Relaxed structures: Cmce FeSi2(110) on R-3m GeSb2Te4(0001)

2 cells of FeSi2(110) on 6 of GeSb2Te4(0001), with [001] along [10-10]; the film is strained by +2.6% and −4.7% in the plane and +0.9% along its normal. The learned potential PET-MAD placed the film on the substrate, for up to three pairs of terminations. DFT then relaxed up to 6 Å on each side of the interface, with the rest of the substrate held and the rest of the film rigid, and the same atoms of each slab alone.

The interface (64 Fe, 12 Ge, 24 Sb, 128 Si and 48 Te atoms), relaxed in r2SCAN+rVV10:
276
Lattice="0 7.3783 0 -12.7795 0 0 0 0 64" pbc="T T F"
Te -12.777 2.46 7.072
Te -8.518 2.46 7.072
Te -4.258 2.46 7.072
Te -10.648 6.149 7.072
Te -6.388 6.149 7.072
Te -2.128 6.149 7.072
Sb -10.644 1.232 8.771
Sb -6.384 1.232 8.771
Sb -2.124 1.232 8.771
Sb -12.774 4.921 8.771
Sb -8.514 4.921 8.771
Sb -4.254 4.921 8.771
Te -12.778 0.002 10.781
Te -8.518 0.002 10.781
Te -4.258 0.002 10.781
Te -10.648 3.692 10.781
Te -6.388 3.692 10.781
Te -2.129 3.692 10.781
Ge -8.52 2.459 12.437
Ge -4.26 2.459 12.437
Ge 0 2.459 12.437
Ge -10.65 6.149 12.437
Ge -6.39 6.149 12.437
Ge -2.13 6.149 12.437
Te -10.65 1.23 14.126
Te -6.39 1.23 14.126
Te -2.13 1.23 14.126
Te -8.52 4.919 14.126
Te -4.26 4.919 14.126
Te 0 4.919 14.126
Sb -8.52 0 16.135
Sb -4.26 0 16.135
Sb 0 0 16.135
Sb -10.65 3.689 16.135
Sb -6.39 3.689 16.135
Sb -2.13 3.689 16.135
Te -8.52 2.459 17.835
Te -4.26 2.459 17.835
Te 0 2.459 17.835
Te -10.65 6.149 17.835
Te -6.39 6.149 17.835
Te -2.13 6.149 17.835
Te -10.65 1.23 20.79
Te -6.39 1.23 20.79
Te -2.13 1.23 20.79
Te -8.52 4.919 20.79
Te -4.26 4.919 20.79
Te 0 4.919 20.79
Sb -8.52 0 22.49
Sb -4.26 0 22.49
Sb 0 0 22.49
Sb -10.65 3.689 22.49
Sb -6.39 3.689 22.49
Sb -2.13 3.689 22.49
Te -8.52 2.459 24.498
Te -4.26 2.459 24.498
Te 0 2.459 24.498
Te -10.65 6.149 24.498
Te -6.39 6.149 24.498
Te -2.13 6.149 24.498
Ge -10.65 1.23 26.187
Ge -6.39 1.23 26.187
Ge -2.13 1.23 26.187
Ge -8.52 4.919 26.187
Ge -4.26 4.919 26.187
Ge 0 4.919 26.187
Te -0.057 7.308 27.73
Te -10.575 3.72 27.775
Te -4.294 0.073 27.854
Te -6.327 3.716 27.879
Te -8.543 7.319 27.86
Te -2.155 3.718 27.981
Sb -4.194 2.452 29.728
Sb -10.849 6.643 29.672
Sb -8.839 2.551 29.775
Sb -6.319 6.146 30.101
Sb -2.119 6.168 30.061
Sb -11.665 2.004 30.43
Te -8.572 4.874 31.511
Te -4.199 4.927 31.665
Te -0.13 5.016 31.766
Te -2.046 1.462 31.898
Te -6.197 1.055 32.051
Te -10.245 0.925 32.66
Si -4.808 2.988 34.048
Si -7.925 4.246 34.027
Si -1.491 4.332 34.002
Si -11.221 3.027 34.132
Si -7.694 0.502 34.243
Si -1.2 0.464 34.194
Si -4.362 6.219 34.335
Fe -2.676 2.36 34.404
Si -10.772 6.231 34.498
Fe -5.346 0.883 34.612
Fe -9.142 2.297 34.581
Fe -11.697 0.92 34.767
Fe -5.887 4.582 35.127
Fe -12.254 4.626 35.175
Si -6.84 2.538 35.337
Si -0.456 2.56 35.327
Fe -8.499 6.048 35.303
Fe -2.105 6.064 35.287
Si -3.513 4.3 35.533
Si -9.883 4.276 35.591
Si -3.322 0.581 35.718
Si -9.716 0.531 35.9
Si -6.36 6.631 35.908
Si -12.762 6.648 35.977
Si -8.767 2.568 36.943
Si -2.385 2.574 36.89
Si -5.423 1.265 36.99
Si -11.838 1.288 37.056
Si -11.619 4.967 37.321
Si -5.225 4.96 37.281
Si -8.328 6.632 37.481
Si -1.975 6.65 37.455
Fe -6.647 3.181 37.561
Fe -0.275 3.194 37.568
Fe -2.897 4.604 37.735
Fe -9.279 4.604 37.768
Fe -3.425 0.928 38.128
Fe -9.816 0.922 38.178
Fe -12.459 6.892 38.34
Fe -6.059 6.889 38.311
Si -10.745 2.953 38.446
Si -4.357 2.95 38.429
Si -7.478 1.271 38.605
Si -1.109 1.28 38.602
Si -7.264 4.948 38.873
Si -0.895 4.96 38.872
Si -10.332 6.265 38.988
Si -3.943 6.267 38.969
Si -12.709 2.93 39.973
Si -6.319 2.93 39.973
Si -9.374 4.247 40.084
Si -2.984 4.247 40.084
Si -9.177 0.548 40.344
Si -2.788 0.548 40.344
Si -12.311 6.257 40.503
Si -5.921 6.257 40.503
Fe -10.571 2.326 40.634
Fe -4.181 2.326 40.634
Fe -6.852 0.902 40.794
Fe -0.462 0.902 40.794
Fe -7.355 4.588 41.206
Fe -0.965 4.588 41.206
Fe -10.031 6.011 41.364
Fe -3.641 6.011 41.364
Si -8.293 2.566 41.495
Si -1.903 2.566 41.495
Si -11.428 4.236 41.651
Si -5.038 4.236 41.651
Si -11.225 0.559 41.913
Si -4.835 0.559 41.913
Si -7.893 6.62 42.023
Si -1.503 6.62 42.023
Si -10.27 2.579 43.03
Si -3.88 2.579 43.03
Si -6.935 1.26 43.139
Si -0.545 1.26 43.139
Si -6.742 4.961 43.395
Si -0.352 4.961 43.395
Si -9.87 6.633 43.559
Si -3.481 6.633 43.559
Fe -8.133 3.182 43.689
Fe -1.743 3.182 43.689
Fe -10.808 4.608 43.843
Fe -4.418 4.608 43.843
Fe -11.305 0.92 44.263
Fe -4.915 0.92 44.263
Fe -7.592 6.87 44.413
Fe -1.202 6.87 44.413
Si -12.246 2.945 44.547
Si -5.856 2.945 44.547
Si -8.986 1.27 44.709
Si -2.596 1.27 44.709
Si -8.789 4.95 44.962
Si -2.399 4.95 44.962
Si -11.849 6.269 45.074
Si -5.459 6.269 45.074
Si -7.835 2.93 46.08
Si -1.445 2.93 46.08
Si -10.889 4.247 46.191
Si -4.5 4.247 46.191
Si -10.693 0.548 46.451
Si -4.303 0.548 46.451
Si -7.437 6.257 46.61
Si -1.047 6.257 46.61
Fe -12.086 2.326 46.741
Fe -5.697 2.326 46.741
Fe -8.367 0.902 46.901
Fe -1.978 0.902 46.901
Fe -8.87 4.588 47.313
Fe -2.48 4.588 47.313
Fe -11.546 6.011 47.471
Fe -5.157 6.011 47.471
Si -9.808 2.566 47.602
Si -3.418 2.566 47.602
Si -6.554 4.236 47.758
Si -0.164 4.236 47.758
Si -12.741 0.559 48.02
Si -6.351 0.559 48.02
Si -9.408 6.62 48.13
Si -3.019 6.62 48.13
Si -11.786 2.579 49.137
Si -5.396 2.579 49.137
Si -8.451 1.26 49.246
Si -2.061 1.26 49.246
Si -8.257 4.961 49.502
Si -1.867 4.961 49.502
Si -11.386 6.633 49.666
Si -4.996 6.633 49.666
Fe -9.648 3.182 49.796
Fe -3.259 3.182 49.796
Fe -12.324 4.608 49.95
Fe -5.934 4.608 49.95
Fe -6.431 0.92 50.37
Fe -0.041 0.92 50.37
Fe -9.107 6.87 50.519
Fe -2.717 6.87 50.519
Si -7.372 2.945 50.654
Si -0.982 2.945 50.654
Si -10.501 1.27 50.816
Si -4.112 1.27 50.816
Si -10.304 4.95 51.069
Si -3.914 4.95 51.069
Si -6.975 6.269 51.181
Si -0.585 6.269 51.181
Si -9.35 2.93 52.187
Si -2.96 2.93 52.187
Si -12.399 4.247 52.271
Si -6.01 4.247 52.271
Si -12.196 0.55 52.548
Si -5.807 0.55 52.548
Si -8.941 6.255 52.703
Si -2.551 6.255 52.703
Fe -7.216 2.327 52.822
Fe -0.827 2.327 52.822
Fe -9.871 0.901 52.986
Fe -3.481 0.901 52.986
Fe -10.394 4.594 53.373
Fe -4.004 4.594 53.373
Fe -6.651 6.014 53.541
Fe -0.261 6.014 53.541
Si -11.326 2.566 53.689
Si -4.936 2.566 53.689
Si -8.053 4.238 53.849
Si -1.664 4.238 53.849
Si -7.862 0.55 54.108
Si -1.472 0.55 54.108
Si -10.911 6.614 54.228
Si -4.521 6.614 54.228
Si -6.923 2.539 55.206
Si -0.533 2.539 55.206
Si -9.983 1.268 55.341
Si -3.594 1.268 55.341
Si -9.774 4.874 55.581
Si -3.385 4.874 55.581
Si -6.485 6.623 55.787
Si -0.095 6.623 55.787
Fe -11.215 3.125 55.882
Fe -4.825 3.125 55.882
Fe -7.431 4.569 56.023
Fe -1.042 4.569 56.023
Fe -7.971 0.899 56.381
Fe -1.581 0.899 56.381
Fe -10.629 6.828 56.541
Fe -4.239 6.828 56.541
Si -8.906 2.921 56.782
Si -2.517 2.921 56.782
Si -12.054 1.255 56.93
Si -5.665 1.255 56.93
Si -11.768 4.935 57.085
Si -5.378 4.935 57.085
Si -8.524 6.233 57.119
Si -2.135 6.233 57.119

The strained slab of Cmce FeSi2(110) alone (64 Fe and 128 Si atoms), relaxed in r2SCAN+rVV10:
192
Lattice="0 7.3783 0 -12.7795 0 0 0 0 38.4" pbc="T T F"
Si -11.149 2.929 7.634
Si -4.759 2.929 7.634
Si -7.906 4.203 7.693
Si -1.516 4.203 7.693
Si -7.599 0.497 7.849
Si -1.209 0.497 7.85
Si -10.711 6.239 8.018
Si -4.321 6.239 8.018
Fe -9.045 2.297 8.192
Fe -2.655 2.297 8.192
Fe -11.674 0.883 8.376
Fe -5.284 0.883 8.376
Fe -12.228 4.588 8.717
Fe -5.838 4.588 8.717
Fe -8.45 6.009 8.893
Fe -2.06 6.009 8.893
Si -6.778 2.526 8.962
Si -0.388 2.526 8.962
Si -9.892 4.265 9.165
Si -3.502 4.265 9.165
Si -9.667 0.511 9.427
Si -3.277 0.511 9.427
Si -12.724 6.613 9.56
Si -6.335 6.613 9.56
Si -8.732 2.54 10.526
Si -2.343 2.54 10.526
Si -11.78 1.237 10.652
Si -5.39 1.236 10.652
Si -11.581 4.932 10.901
Si -5.191 4.932 10.901
Si -8.317 6.602 11.077
Si -1.927 6.602 11.077
Fe -6.607 3.159 11.191
Fe -0.218 3.159 11.191
Fe -9.254 4.568 11.368
Fe -2.864 4.568 11.368
Fe -9.772 0.885 11.779
Fe -3.383 0.885 11.779
Fe -12.424 6.849 11.944
Fe -6.034 6.849 11.944
Si -10.706 2.916 12.054
Si -4.316 2.916 12.054
Si -7.453 1.24 12.218
Si -1.063 1.24 12.218
Si -7.243 4.917 12.492
Si -0.853 4.917 12.492
Si -10.297 6.228 12.597
Si -3.908 6.228 12.597
Si -12.673 2.893 13.593
Si -6.284 2.893 13.593
Si -9.338 4.21 13.704
Si -2.949 4.21 13.704
Si -9.142 0.511 13.964
Si -2.752 0.511 13.964
Si -12.275 6.22 14.123
Si -5.885 6.22 14.123
Fe -10.535 2.289 14.254
Fe -4.146 2.289 14.254
Fe -6.816 0.865 14.414
Fe -0.426 0.865 14.414
Fe -7.319 4.552 14.826
Fe -0.929 4.552 14.826
Fe -9.995 5.974 14.984
Fe -3.606 5.974 14.984
Si -8.257 2.529 15.115
Si -1.867 2.529 15.115
Si -11.393 4.199 15.271
Si -5.003 4.199 15.271
Si -11.189 0.522 15.534
Si -4.8 0.522 15.534
Si -7.857 6.583 15.643
Si -1.468 6.583 15.643
Si -10.235 2.543 16.65
Si -3.845 2.543 16.65
Si -6.9 1.223 16.76
Si -0.51 1.223 16.76
Si -6.706 4.924 17.015
Si -0.316 4.924 17.015
Si -9.835 6.596 17.18
Si -3.445 6.596 17.18
Fe -8.097 3.145 17.309
Fe -1.707 3.145 17.309
Fe -10.773 4.571 17.463
Fe -4.383 4.571 17.463
Fe -11.27 0.883 17.883
Fe -4.88 0.883 17.883
Fe -7.556 6.833 18.033
Fe -1.166 6.833 18.033
Si -12.211 2.908 18.167
Si -5.821 2.908 18.167
Si -8.95 1.233 18.329
Si -2.561 1.233 18.329
Si -8.753 4.913 18.582
Si -2.363 4.913 18.582
Si -11.814 6.232 18.694
Si -5.424 6.232 18.694
Si -7.799 2.893 19.7
Si -1.409 2.893 19.7
Si -10.854 4.21 19.811
Si -4.464 4.21 19.811
Si -10.658 0.511 20.071
Si -4.268 0.511 20.071
Si -7.401 6.22 20.23
Si -1.011 6.22 20.23
Fe -12.051 2.289 20.361
Fe -5.661 2.289 20.361
Fe -8.332 0.865 20.521
Fe -1.942 0.865 20.521
Fe -8.835 4.552 20.933
Fe -2.445 4.552 20.933
Fe -11.511 5.974 21.091
Fe -5.121 5.974 21.091
Si -9.773 2.529 21.222
Si -3.383 2.529 21.222
Si -6.518 4.199 21.378
Si -0.129 4.199 21.378
Si -12.705 0.522 21.641
Si -6.315 0.522 21.641
Si -9.373 6.583 21.75
Si -2.983 6.583 21.75
Si -11.75 2.543 22.757
Si -5.361 2.543 22.757
Si -8.415 1.223 22.867
Si -2.026 1.223 22.867
Si -8.222 4.924 23.122
Si -1.832 4.924 23.122
Si -11.351 6.596 23.287
Si -4.961 6.596 23.287
Fe -9.613 3.145 23.416
Fe -3.223 3.145 23.416
Fe -12.288 4.571 23.57
Fe -5.899 4.571 23.57
Fe -6.396 0.883 23.99
Fe -0.006 0.883 23.99
Fe -9.072 6.833 24.14
Fe -2.682 6.833 24.14
Si -7.337 2.908 24.274
Si -0.947 2.908 24.274
Si -10.466 1.233 24.436
Si -4.076 1.233 24.436
Si -10.269 4.913 24.689
Si -3.879 4.913 24.689
Si -6.94 6.232 24.801
Si -0.55 6.232 24.801
Si -9.315 2.893 25.807
Si -2.925 2.893 25.807
Si -12.364 4.21 25.891
Si -5.974 4.21 25.891
Si -12.161 0.514 26.168
Si -5.771 0.514 26.168
Si -8.905 6.218 26.323
Si -2.515 6.218 26.323
Fe -7.181 2.29 26.442
Fe -0.791 2.29 26.442
Fe -9.836 0.864 26.606
Fe -3.446 0.864 26.606
Fe -10.358 4.557 26.993
Fe -3.969 4.557 26.993
Fe -6.615 5.977 27.161
Fe -0.225 5.977 27.161
Si -11.291 2.529 27.309
Si -4.901 2.529 27.309
Si -8.018 4.201 27.469
Si -1.628 4.201 27.469
Si -7.827 0.513 27.729
Si -1.437 0.513 27.729
Si -10.876 6.577 27.848
Si -4.486 6.577 27.848
Si -6.888 2.502 28.826
Si -0.498 2.502 28.826
Si -9.948 1.231 28.961
Si -3.558 1.231 28.961
Si -9.739 4.837 29.201
Si -3.349 4.837 29.201
Si -6.45 6.586 29.407
Si -0.06 6.586 29.407
Fe -11.18 3.088 29.502
Fe -4.79 3.088 29.502
Fe -7.396 4.532 29.643
Fe -1.006 4.532 29.643
Fe -7.936 0.863 30.001
Fe -1.546 0.863 30.001
Fe -10.593 6.791 30.162
Fe -4.203 6.791 30.162
Si -8.871 2.885 30.402
Si -2.481 2.885 30.402
Si -12.019 1.218 30.55
Si -5.629 1.218 30.55
Si -11.732 4.898 30.705
Si -5.343 4.898 30.705
Si -8.489 6.196 30.739
Si -2.099 6.196 30.739
